Relaxed surfaces of ScNi4P3 (P4/mmm)

Miller indices refer to the conventional cell with roughly a = 3.8 Å, c = 7.2 Å. A slab's termination, or an adsorbate's site, needn't be the most stable one. Unless it was free, the lattice is the bulk crystal's, which may come from another functional.

A (001) slab (16 Ni, 12 P and 4 Sc atoms), relaxed in r2SCAN:
32
Lattice="3.7266 0 0 0 7.4532 0 0 0 29.243" pbc="T T F"
Sc 0 0 7.787
P 1.863 1.783 8.462
P 1.863 5.67 8.462
Ni 1.863 3.727 9.646
Ni 0 1.891 9.715
Ni 0 5.562 9.715
Ni 1.863 0 9.856
P 0 3.727 10.979
P 0 0 11.053
Ni 0 1.895 12.322
Ni 1.863 3.727 12.295
Ni 0 5.559 12.322
Ni 1.863 0 12.396
P 1.863 1.879 13.521
P 1.863 5.575 13.521
Sc 0 0 14.608
Sc 0 3.727 14.635
P 1.863 1.848 15.722
P 1.863 5.605 15.722
Ni 1.863 3.727 16.847
Ni 1.863 0 16.948
Ni 0 1.832 16.921
Ni 0 5.621 16.921
P 0 3.727 18.19
P 0 0 18.264
Ni 1.863 3.727 19.387
Ni 0 1.835 19.528
Ni 0 5.618 19.528
Ni 1.863 0 19.597
P 1.863 1.944 20.781
P 1.863 5.51 20.781
Sc 0 3.727 21.456

A (001) slab with H added as an adsorbate (1 H, 32 Ni, 24 P and 8 Sc atoms), relaxed in r2SCAN with the first 50 atoms held:
65
Lattice="7.4532 0 0 0 7.4532 0 0 0 29.243" pbc="T T F"
Sc 0 0 6.537
Sc 3.727 0 6.537
P 1.863 1.783 7.212
P 5.59 1.783 7.212
P 1.863 5.67 7.212
P 5.59 5.67 7.212
Ni 1.863 3.727 8.396
Ni 5.59 3.727 8.396
Ni 0 1.891 8.465
Ni 3.727 1.891 8.465
Ni 0 5.562 8.465
Ni 3.727 5.562 8.465
Ni 1.863 0 8.606
Ni 5.59 0 8.606
P 0 3.727 9.729
P 3.727 3.727 9.729
P 0 0 9.803
P 3.727 0 9.803
Ni 1.863 3.727 11.045
Ni 5.59 3.727 11.045
Ni 1.863 0 11.146
Ni 5.59 0 11.146
Ni 0 1.895 11.072
Ni 3.727 1.895 11.072
Ni 0 5.559 11.072
Ni 3.727 5.559 11.072
P 1.863 1.879 12.271
P 5.59 1.879 12.271
P 1.863 5.575 12.271
P 5.59 5.575 12.271
Sc 0 0 13.358
Sc 3.727 0 13.358
Sc 0 3.727 13.385
Sc 3.727 3.727 13.385
P 1.863 1.848 14.472
P 5.59 1.848 14.472
P 1.863 5.605 14.472
P 5.59 5.605 14.472
Ni 1.863 3.727 15.597
Ni 5.59 3.727 15.597
Ni 1.863 0 15.698
Ni 5.59 0 15.698
Ni 0 1.832 15.671
Ni 3.727 1.832 15.671
Ni 0 5.621 15.671
Ni 3.727 5.621 15.671
P 0 3.727 16.94
P 3.727 3.727 16.94
P 0 0 17.014
P 3.727 0 17.014
Ni 1.863 3.725 18.127
Ni 5.59 3.726 18.193
Ni 1.863 0 18.26
Ni 3.795 1.853 18.276
Ni 7.384 1.853 18.276
Ni 3.795 5.6 18.276
Ni 7.384 5.6 18.276
Ni 5.59 0.001 18.39
P 1.863 1.885 19.4
P 1.863 5.567 19.4
P 5.59 1.98 19.611
P 5.59 5.473 19.61
Sc 0.218 3.727 20.378
Sc 3.508 3.727 20.376
H 1.864 3.728 21.615

A (001) slab with H added as an adsorbate (1 H, 32 Ni, 24 P and 8 Sc atoms), relaxed in r2SCAN with the first 50 atoms held:
65
Lattice="7.4532 0 0 0 7.4532 0 0 0 29.243" pbc="T T F"
Sc 0 0 6.537
Sc 3.727 0 6.537
P 1.863 1.783 7.212
P 5.59 1.783 7.212
P 1.863 5.67 7.212
P 5.59 5.67 7.212
Ni 1.863 3.727 8.396
Ni 5.59 3.727 8.396
Ni 0 1.891 8.465
Ni 3.727 1.891 8.465
Ni 0 5.562 8.465
Ni 3.727 5.562 8.465
Ni 1.863 0 8.606
Ni 5.59 0 8.606
P 0 3.727 9.729
P 3.727 3.727 9.729
P 0 0 9.803
P 3.727 0 9.803
Ni 1.863 3.727 11.045
Ni 5.59 3.727 11.045
Ni 1.863 0 11.146
Ni 5.59 0 11.146
Ni 0 1.895 11.072
Ni 3.727 1.895 11.072
Ni 0 5.559 11.072
Ni 3.727 5.559 11.072
P 1.863 1.879 12.271
P 5.59 1.879 12.271
P 1.863 5.575 12.271
P 5.59 5.575 12.271
Sc 0 0 13.358
Sc 3.727 0 13.358
Sc 0 3.727 13.385
Sc 3.727 3.727 13.385
P 1.863 1.848 14.472
P 5.59 1.848 14.472
P 1.863 5.605 14.472
P 5.59 5.605 14.472
Ni 1.863 3.727 15.597
Ni 5.59 3.727 15.597
Ni 1.863 0 15.698
Ni 5.59 0 15.698
Ni 0 1.832 15.671
Ni 3.727 1.832 15.671
Ni 0 5.621 15.671
Ni 3.727 5.621 15.671
P 0 3.727 16.94
P 3.727 3.727 16.94
P 0 0 17.014
P 3.727 0 17.014
Ni 1.863 3.726 18.139
Ni 5.59 3.726 18.139
Ni 1.864 0.001 18.34
Ni 5.59 0.001 18.34
Ni 0 1.843 18.291
Ni 3.727 1.846 18.266
Ni 0 5.611 18.291
Ni 3.727 5.607 18.266
P 1.875 1.949 19.517
P 5.578 1.949 19.517
P 1.876 5.506 19.517
P 5.578 5.506 19.517
Sc 3.727 3.727 20.277
Sc 0 3.728 20.432
H 0 3.736 22.268

A (001) slab (32 Ni, 24 P and 8 Sc atoms), relaxed in HSE06+D4 with the first 50 atoms held:
64
Lattice="7.4532 0 0 0 7.4532 0 0 0 29.243" pbc="T T F"
Sc 0 0 6.537
Sc 3.727 0 6.537
P 1.863 1.783 7.212
P 5.59 1.783 7.212
P 1.863 5.67 7.212
P 5.59 5.67 7.212
Ni 1.863 3.727 8.396
Ni 5.59 3.727 8.396
Ni 0 1.891 8.465
Ni 3.727 1.891 8.465
Ni 0 5.562 8.465
Ni 3.727 5.562 8.465
Ni 1.863 0 8.606
Ni 5.59 0 8.606
P 0 3.727 9.729
P 3.727 3.727 9.729
P 0 0 9.803
P 3.727 0 9.803
Ni 1.863 3.727 11.045
Ni 5.59 3.727 11.045
Ni 1.863 0 11.146
Ni 5.59 0 11.146
Ni 0 1.895 11.072
Ni 3.727 1.895 11.072
Ni 0 5.559 11.072
Ni 3.727 5.559 11.072
P 1.863 1.879 12.271
P 5.59 1.879 12.271
P 1.863 5.575 12.271
P 5.59 5.575 12.271
Sc 0 0 13.358
Sc 3.727 0 13.358
Sc 0 3.727 13.385
Sc 3.727 3.727 13.385
P 1.863 1.848 14.472
P 5.59 1.848 14.472
P 1.863 5.605 14.472
P 5.59 5.605 14.472
Ni 1.863 3.727 15.597
Ni 5.59 3.727 15.597
Ni 1.863 0 15.698
Ni 5.59 0 15.698
Ni 0 1.832 15.671
Ni 3.727 1.832 15.671
Ni 0 5.621 15.671
Ni 3.727 5.621 15.671
P 0 3.727 16.94
P 3.727 3.727 16.94
P 0 0 17.014
P 3.727 0 17.014
Ni 1.863 3.727 18.07
Ni 5.59 3.727 18.07
Ni 1.863 0 18.307
Ni 5.59 0 18.307
Ni 0 1.787 18.257
Ni 3.727 1.787 18.257
Ni 0 5.667 18.257
Ni 3.727 5.667 18.257
P 1.863 1.99 19.466
P 5.59 1.99 19.466
P 1.863 5.463 19.466
P 5.59 5.463 19.466
Sc 0 3.727 20.151
Sc 3.727 3.727 20.151

A (001) slab with H added as an adsorbate (1 H, 32 Ni, 24 P and 8 Sc atoms), relaxed in HSE06+D4 with the first 50 atoms held:
65
Lattice="7.4532 0 0 0 7.4532 0 0 0 29.243" pbc="T T F"
Sc 0 0 6.537
Sc 3.727 0 6.537
P 1.863 1.783 7.212
P 5.59 1.783 7.212
P 1.863 5.67 7.212
P 5.59 5.67 7.212
Ni 1.863 3.727 8.396
Ni 5.59 3.727 8.396
Ni 0 1.891 8.465
Ni 3.727 1.891 8.465
Ni 0 5.562 8.465
Ni 3.727 5.562 8.465
Ni 1.863 0 8.606
Ni 5.59 0 8.606
P 0 3.727 9.729
P 3.727 3.727 9.729
P 0 0 9.803
P 3.727 0 9.803
Ni 1.863 3.727 11.045
Ni 5.59 3.727 11.045
Ni 1.863 0 11.146
Ni 5.59 0 11.146
Ni 0 1.895 11.072
Ni 3.727 1.895 11.072
Ni 0 5.559 11.072
Ni 3.727 5.559 11.072
P 1.863 1.879 12.271
P 5.59 1.879 12.271
P 1.863 5.575 12.271
P 5.59 5.575 12.271
Sc 0 0 13.358
Sc 3.727 0 13.358
Sc 0 3.727 13.385
Sc 3.727 3.727 13.385
P 1.863 1.848 14.472
P 5.59 1.848 14.472
P 1.863 5.605 14.472
P 5.59 5.605 14.472
Ni 1.863 3.727 15.597
Ni 5.59 3.727 15.597
Ni 1.863 0 15.698
Ni 5.59 0 15.698
Ni 0 1.832 15.671
Ni 3.727 1.832 15.671
Ni 0 5.621 15.671
Ni 3.727 5.621 15.671
P 0 3.727 16.94
P 3.727 3.727 16.94
P 0 0 17.014
P 3.727 0 17.014
Ni 1.863 3.724 18.05
Ni 5.59 3.724 18.134
Ni 3.835 1.823 18.241
Ni 7.345 1.823 18.241
Ni 3.835 5.628 18.241
Ni 7.345 5.628 18.241
Ni 1.863 7.452 18.231
Ni 5.59 -0.001 18.355
P 1.863 1.915 19.295
P 1.863 5.534 19.294
P 5.59 2.02 19.584
P 5.59 5.43 19.583
Sc 0.198 3.725 20.289
Sc 3.528 3.725 20.289
H 1.863 3.724 21.497
